Relaxed structures: I4/mcm Nb5Si3(100) on Fm-3m Cu(100)

1 cell of Nb5Si3(100) on 8 of Cu(100), with [001] along [011]; the film is strained by +0.7% and −0.1% in the plane and +0.0% along its normal. The learned potential PET-MAD placed the film on the substrate, for up to three pairs of terminations. DFT then relaxed up to 6 Å on each side of the interface, with the rest of the substrate held and the rest of the film rigid, and the same atoms of each slab alone.

The interface (56 Cu, 30 Nb and 18 Si atoms), relaxed in r2SCAN+rVV10:
104
Lattice="5.0479 0 0 0 10.0957 0 0 0 40.32" pbc="T T F"
Cu 0 2.523 7.236
Cu 2.524 2.523 7.236
Cu 0 5.047 7.236
Cu 2.524 5.047 7.236
Cu 0 7.571 7.236
Cu 2.524 7.571 7.236
Cu 0 10.095 7.236
Cu 2.524 10.095 7.236
Cu 1.261 1.261 8.954
Cu 3.785 1.261 8.954
Cu 1.261 3.784 8.954
Cu 3.785 3.784 8.954
Cu 1.261 6.308 8.954
Cu 3.785 6.308 8.954
Cu 1.261 8.832 8.954
Cu 3.785 8.832 8.954
Cu 0.001 0.001 10.731
Cu 2.525 0.001 10.731
Cu 0.001 2.525 10.731
Cu 2.525 2.525 10.731
Cu 0.001 5.049 10.731
Cu 2.525 5.049 10.731
Cu 0.001 7.573 10.731
Cu 2.525 7.573 10.731
Cu 1.262 1.262 12.485
Cu 3.786 1.262 12.485
Cu 1.262 3.786 12.485
Cu 3.786 3.786 12.485
Cu 1.262 6.31 12.485
Cu 3.786 6.31 12.485
Cu 1.262 8.834 12.485
Cu 3.786 8.834 12.485
Cu 0 5.048 14.243
Cu 2.524 5.048 14.243
Cu 0 0 14.26
Cu 2.524 0 14.26
Cu -0.001 2.502 14.25
Cu 2.525 2.502 14.25
Cu 0.001 7.593 14.25
Cu 2.523 7.593 14.25
Cu 1.262 3.764 15.978
Cu 3.786 3.759 15.993
Cu 1.262 6.337 15.993
Cu 3.786 6.331 15.978
Cu 1.263 1.244 16.072
Cu 3.787 1.243 16.059
Cu 1.262 8.852 16.059
Cu 3.786 8.851 16.072
Cu 2.523 5.047 17.691
Cu 5.047 5.048 17.691
Cu 0.046 2.59 17.826
Cu 2.479 2.589 17.826
Cu 2.569 7.505 17.825
Cu 5.002 7.506 17.826
Cu 0.002 0 17.926
Cu 2.526 10.095 17.926
Si 3.787 1.469 19.371
Si 1.263 8.626 19.371
Nb 3.786 4.181 19.896
Nb 1.262 5.913 19.896
Nb 1.264 0.919 20.39
Nb 3.787 9.175 20.39
Si 1.263 3.465 20.98
Si 3.787 6.628 20.98
Nb 3.787 2.205 21.889
Nb 1.263 7.889 21.889
Si 0.001 -0.001 22.579
Si 2.525 10.095 22.579
Nb 0.001 5.047 22.676
Nb 2.525 5.047 22.676
Nb 1.263 2.204 23.411
Nb 3.787 7.89 23.41
Si 3.787 3.381 24.294
Si 1.262 6.713 24.293
Nb 3.787 0.773 24.817
Nb 1.263 9.321 24.82
Nb 1.264 4.271 25.441
Nb 3.785 5.824 25.442
Si 1.259 1.655 25.988
Si 3.791 8.439 25.987
Nb 3.783 2.84 26.873
Nb 1.267 7.254 26.871
Nb 0.001 -0.001 27.639
Si 0 5.048 27.637
Si 2.525 5.047 27.637
Nb 2.524 10.094 27.636
Nb 1.258 2.84 28.401
Nb 3.792 7.254 28.404
Si 3.782 1.65 29.297
Si 1.264 8.444 29.298
Nb 3.786 4.278 29.811
Nb 1.262 5.82 29.811
Nb 1.266 0.759 30.499
Nb 3.792 9.336 30.497
Si 1.267 3.391 30.942
Si 3.786 6.704 30.943
Nb 3.793 2.196 31.883
Nb 1.269 7.898 31.885
Nb 0.003 5.043 32.566
Nb 2.523 5.051 32.568
Si 0.005 0 32.796
Si 2.53 0 32.792
Nb 1.267 2.328 33.216
Nb 3.79 7.769 33.216

The strained slab of I4/mcm Nb5Si3(100) alone (30 Nb and 18 Si atoms), relaxed in r2SCAN+rVV10:
48
Lattice="5.0479 0 0 0 10.0957 0 0 0 26.88" pbc="T T F"
Si 3.788 1.544 6.469
Si 1.264 8.546 6.469
Nb 3.788 4.13 7.144
Nb 1.263 5.96 7.144
Nb 1.264 0.816 7.495
Nb 3.788 9.275 7.495
Si 1.264 3.448 8.104
Si 3.787 6.642 8.105
Nb 3.788 2.259 9.029
Nb 1.264 7.832 9.028
Si 0.002 10.093 9.704
Si 2.526 10.093 9.704
Nb 0.002 5.045 9.811
Nb 2.526 5.045 9.812
Nb 1.265 2.195 10.543
Nb 3.788 7.896 10.543
Si 3.788 3.383 11.438
Si 1.263 6.709 11.437
Nb 3.788 0.772 11.956
Nb 1.264 9.319 11.959
Nb 1.265 4.269 12.58
Nb 3.786 5.822 12.581
Si 1.26 1.654 13.128
Si 3.792 8.438 13.126
Nb 3.784 2.838 14.013
Nb 1.268 7.253 14.011
Si 0.001 5.046 14.776
Si 2.526 5.045 14.776
Nb 0.002 10.094 14.778
Nb 2.525 10.093 14.775
Nb 1.258 2.839 15.54
Nb 3.793 7.252 15.543
Si 3.783 1.648 16.436
Si 1.265 8.443 16.437
Nb 3.787 4.276 16.95
Nb 1.263 5.819 16.95
Nb 1.266 0.758 17.638
Nb 3.793 9.335 17.636
Si 1.268 3.389 18.081
Si 3.787 6.702 18.082
Nb 3.794 2.195 19.022
Nb 1.27 7.897 19.024
Nb 0.004 5.042 19.705
Nb 2.524 5.05 19.707
Si 0.006 10.094 19.935
Si 2.531 10.094 19.931
Nb 1.268 2.326 20.355
Nb 3.791 7.767 20.355

The interface (56 Cu, 30 Nb and 18 Si atoms), relaxed in r2SCAN+rVV10:
104
Lattice="5.0479 0 0 0 10.0957 0 0 0 40.32" pbc="T T F"
Cu 0 2.523 7.099
Cu 2.524 2.523 7.099
Cu 0 5.047 7.099
Cu 2.524 5.047 7.099
Cu 0 7.571 7.099
Cu 2.524 7.571 7.099
Cu 0 10.095 7.099
Cu 2.524 10.095 7.099
Cu 1.261 1.261 8.817
Cu 3.785 1.261 8.817
Cu 1.261 3.784 8.817
Cu 3.785 3.784 8.817
Cu 1.261 6.308 8.817
Cu 3.785 6.308 8.817
Cu 1.261 8.832 8.817
Cu 3.785 8.832 8.817
Cu 0.001 0.001 10.595
Cu 2.525 0.001 10.595
Cu 0.001 2.525 10.595
Cu 2.525 2.525 10.595
Cu 0.001 5.049 10.595
Cu 2.525 5.049 10.595
Cu 0.001 7.573 10.595
Cu 2.525 7.573 10.595
Cu 1.262 1.262 12.349
Cu 3.786 1.262 12.349
Cu 1.262 3.786 12.349
Cu 3.786 3.786 12.349
Cu 1.262 6.31 12.349
Cu 3.786 6.31 12.349
Cu 1.262 8.834 12.349
Cu 3.786 8.834 12.349
Cu 2.526 2.573 14.109
Cu 5.038 2.567 14.108
Cu 2.522 5.035 14.127
Cu 5.04 5.048 14.13
Cu 0.005 7.585 14.127
Cu 2.533 7.571 14.13
Cu 5.044 10.047 14.109
Cu 2.532 10.052 14.108
Cu 1.26 1.262 15.716
Cu 3.783 1.262 15.776
Cu 1.266 6.31 15.858
Cu 3.79 6.309 15.868
Cu 1.203 3.843 15.985
Cu 3.799 3.83 16.011
Cu 1.323 8.778 15.988
Cu 3.773 8.788 16.007
Cu 0.062 0.125 17.368
Cu 2.453 2.397 17.369
Cu 2.52 5.377 17.678
Cu 0.014 7.244 17.678
Cu 2.584 0.105 18.014
Cu 4.986 2.419 18.012
Cu 0.008 4.801 18.074
Cu 2.532 7.819 18.073
Nb 2.543 3.578 19.474
Nb 0.01 9.042 19.475
Si 1.274 1.264 19.858
Si 3.798 1.261 19.892
Nb 1.271 6.309 20.059
Nb 3.795 6.311 20.055
Nb 0.017 3.447 20.804
Nb 2.532 9.173 20.805
Si 2.536 4.687 21.763
Si 0.009 7.933 21.763
Nb 0.017 0.497 22.175
Nb 2.533 2.028 22.175
Nb 0.011 5.53 22.871
Nb 2.535 7.09 22.871
Si 0.009 2.913 23.389
Si 2.54 9.707 23.39
Nb 2.533 4.095 24.303
Nb 0.014 8.525 24.304
Nb 1.273 1.261 25.054
Nb 3.798 1.262 25.058
Si 1.274 6.31 25.056
Si 3.797 6.311 25.055
Nb 0.006 4.104 25.82
Nb 2.541 8.517 25.822
Si 2.532 2.918 26.705
Si 0.015 9.702 26.707
Nb 2.535 5.536 27.253
Nb 0.012 7.084 27.251
Nb 2.537 0.486 27.874
Nb 0.01 2.039 27.875
Si 0.014 4.655 28.396
Si 2.534 7.965 28.398
Nb 2.539 3.489 29.283
Nb 0.01 9.131 29.288
Nb 1.272 6.312 30.038
Nb 3.797 6.31 30.035
Si 1.274 1.262 30.094
Si 3.797 1.262 30.096
Nb 0.015 3.514 30.77
Nb 2.534 9.105 30.771
Si 2.534 4.712 31.741
Si 0.008 7.904 31.746
Nb 0.014 0.415 32.276
Nb 2.535 2.105 32.28
Nb 0.004 5.386 32.698
Nb 2.538 7.236 32.702
Si 0.008 2.808 33.303
Si 2.532 9.809 33.308

The strained slab of I4/mcm Nb5Si3(100) alone (30 Nb and 18 Si atoms), relaxed in r2SCAN+rVV10:
48
Lattice="5.0479 0 0 0 10.0957 0 0 0 26.88" pbc="T T F"
Nb 2.534 3.559 6.504
Nb 0.011 9.059 6.504
Si 1.272 1.261 6.951
Si 3.797 1.261 6.951
Nb 1.272 6.309 7.201
Nb 3.796 6.308 7.201
Nb 0.01 3.459 7.831
Nb 2.535 9.159 7.831
Si 2.534 4.641 8.799
Si 0.01 7.976 8.8
Nb 0.011 0.5 9.232
Nb 2.534 2.021 9.232
Nb 0.01 5.551 9.92
Nb 2.534 7.066 9.92
Si 0.009 2.923 10.42
Si 2.536 9.694 10.421
Nb 2.532 4.091 11.348
Nb 0.012 8.527 11.348
Nb 1.271 1.26 12.097
Nb 3.796 1.261 12.101
Si 1.272 6.308 12.098
Si 3.795 6.309 12.098
Nb 0.005 4.102 12.862
Nb 2.539 8.515 12.865
Si 2.53 2.917 13.748
Si 0.013 9.7 13.75
Nb 2.534 5.535 14.296
Nb 0.01 7.083 14.293
Nb 2.535 0.484 14.917
Nb 0.009 2.038 14.918
Si 0.012 4.653 15.439
Si 2.532 7.964 15.441
Nb 2.538 3.488 16.326
Nb 0.008 9.129 16.33
Si 1.273 1.26 17.137
Si 3.796 1.26 17.139
Nb 1.271 6.31 17.081
Nb 3.795 6.308 17.078
Nb 0.014 3.512 17.812
Nb 2.532 9.104 17.814
Si 2.532 4.71 18.784
Si 0.007 7.902 18.789
Nb 0.013 0.413 19.319
Nb 2.534 2.104 19.323
Nb 0.003 5.385 19.741
Nb 2.536 7.234 19.745
Si 0.006 2.806 20.346
Si 2.531 9.807 20.351

The interface (56 Cu, 30 Nb and 18 Si atoms), relaxed in r2SCAN+rVV10:
104
Lattice="5.0479 0 0 0 10.0957 0 0 0 40.32" pbc="T T F"
Cu 0 2.523 7.095
Cu 2.524 2.523 7.095
Cu 0 5.047 7.095
Cu 2.524 5.047 7.095
Cu 0 7.571 7.095
Cu 2.524 7.571 7.095
Cu 0 10.095 7.095
Cu 2.524 10.095 7.095
Cu 1.261 1.261 8.813
Cu 3.785 1.261 8.813
Cu 1.261 3.784 8.813
Cu 3.785 3.784 8.813
Cu 1.261 6.308 8.813
Cu 3.785 6.308 8.813
Cu 1.261 8.832 8.813
Cu 3.785 8.832 8.813
Cu 0.001 0.001 10.591
Cu 2.525 0.001 10.591
Cu 0.001 2.525 10.591
Cu 2.525 2.525 10.591
Cu 0.001 5.049 10.591
Cu 2.525 5.049 10.591
Cu 0.001 7.573 10.591
Cu 2.525 7.573 10.591
Cu 1.262 1.262 12.345
Cu 3.786 1.262 12.345
Cu 1.262 3.786 12.345
Cu 3.786 3.786 12.345
Cu 1.262 6.31 12.345
Cu 3.786 6.31 12.345
Cu 1.262 8.834 12.345
Cu 3.786 8.834 12.345
Cu -0.001 0.079 14.089
Cu 2.523 0.08 14.089
Cu 2.523 4.969 14.089
Cu 5.047 4.969 14.089
Cu 2.522 7.572 14.135
Cu 5.046 7.572 14.135
Cu 0.006 2.524 14.158
Cu 2.53 2.525 14.157
Cu 1.258 6.145 15.777
Cu 3.783 6.142 15.778
Cu 1.259 9.004 15.778
Cu 3.782 9 15.778
Cu 3.794 1.344 16.033
Cu 1.27 3.705 16.033
Cu 1.272 1.337 16.056
Cu 3.796 3.713 16.056
Cu 2.517 7.567 17.2
Cu 5.041 7.578 17.2
Cu 0.047 5.085 17.733
Cu 2.478 5.059 17.738
Cu 2.571 10.062 17.733
Cu 5.002 10.087 17.738
Cu 2.586 2.498 18.192
Cu 0.062 2.554 18.19
Nb 3.778 6.824 19.316
Nb 1.254 8.325 19.316
Si 1.269 0.829 19.597
Si 3.793 4.224 19.598
Nb 1.261 5.372 20.45
Nb 3.785 9.779 20.45
Nb 2.518 2.528 21.244
Nb 5.042 2.525 21.241
Si 2.519 7.577 21.392
Si 5.043 7.573 21.393
Nb 3.779 5.344 22.063
Nb 1.256 9.806 22.064
Si 3.78 0.879 22.905
Si 1.255 4.175 22.904
Nb 1.257 6.77 23.51
Nb 3.78 8.38 23.51
Nb 1.257 1.761 24.092
Nb 3.781 3.294 24.092
Si 3.785 5.919 24.645
Si 1.253 9.231 24.647
Nb 3.777 0.32 25.532
Nb 1.261 4.735 25.53
Si 2.519 2.527 26.296
Si 5.042 2.528 26.295
Nb 2.518 7.574 26.295
Nb 5.043 7.575 26.298
Nb 1.252 0.321 27.06
Nb 3.786 4.734 27.062
Si 1.26 5.919 27.947
Si 3.777 9.231 27.945
Nb 3.781 1.758 28.504
Nb 1.257 3.3 28.503
Nb 3.783 6.789 29.093
Nb 1.258 8.364 29.091
Si 1.261 0.871 29.689
Si 3.779 4.186 29.691
Nb 1.256 5.396 30.467
Nb 3.784 9.755 30.467
Si 2.519 7.575 31.241
Si 5.043 7.575 31.242
Nb 2.519 2.529 31.359
Nb 5.043 2.526 31.355
Nb 3.781 5.405 32.121
Nb 1.259 9.749 32.119
Si 3.777 0.725 32.889
Si 1.252 4.331 32.888
Nb 1.255 6.848 33.331
Nb 3.777 8.299 33.329

The strained slab of I4/mcm Nb5Si3(100) alone (30 Nb and 18 Si atoms), relaxed in r2SCAN+rVV10:
48
Lattice="5.0479 0 0 0 10.0957 0 0 0 28" pbc="T T F"
Nb 3.78 6.81 6.948
Nb 1.255 8.341 6.947
Si 1.257 0.741 7.411
Si 3.781 4.313 7.411
Nb 1.256 5.386 8.153
Nb 3.781 9.765 8.154
Nb 2.518 2.528 8.927
Nb 5.042 2.526 8.93
Si 2.518 7.576 9.027
Si 5.042 7.575 9.028
Nb 3.779 5.413 9.819
Nb 1.256 9.738 9.82
Si 3.779 0.869 10.594
Si 1.255 4.186 10.593
Nb 1.257 6.79 11.195
Nb 3.78 8.361 11.195
Nb 1.256 1.768 11.778
Nb 3.78 3.287 11.778
Si 3.784 5.92 12.35
Si 1.252 9.232 12.351
Nb 3.776 0.32 13.236
Nb 1.26 4.735 13.234
Si 2.518 2.527 14
Si 5.042 2.528 13.999
Nb 2.518 7.575 13.999
Nb 5.042 7.576 14.002
Nb 1.251 0.321 14.764
Nb 3.785 4.734 14.767
Si 3.776 9.232 15.65
Si 1.259 5.919 15.651
Nb 3.78 1.759 16.208
Nb 1.256 3.3 16.207
Nb 3.783 6.789 16.797
Nb 1.258 8.365 16.796
Si 1.26 0.872 17.394
Si 3.778 4.186 17.395
Nb 1.255 5.397 18.171
Nb 3.784 9.755 18.171
Si 2.518 7.575 18.946
Si 5.043 7.575 18.946
Nb 2.518 2.53 19.064
Nb 5.042 2.527 19.059
Nb 3.781 5.406 19.826
Nb 1.258 9.75 19.823
Si 3.776 0.725 20.593
Si 1.251 4.332 20.592
Nb 1.254 6.848 21.035
Nb 3.777 8.3 21.033
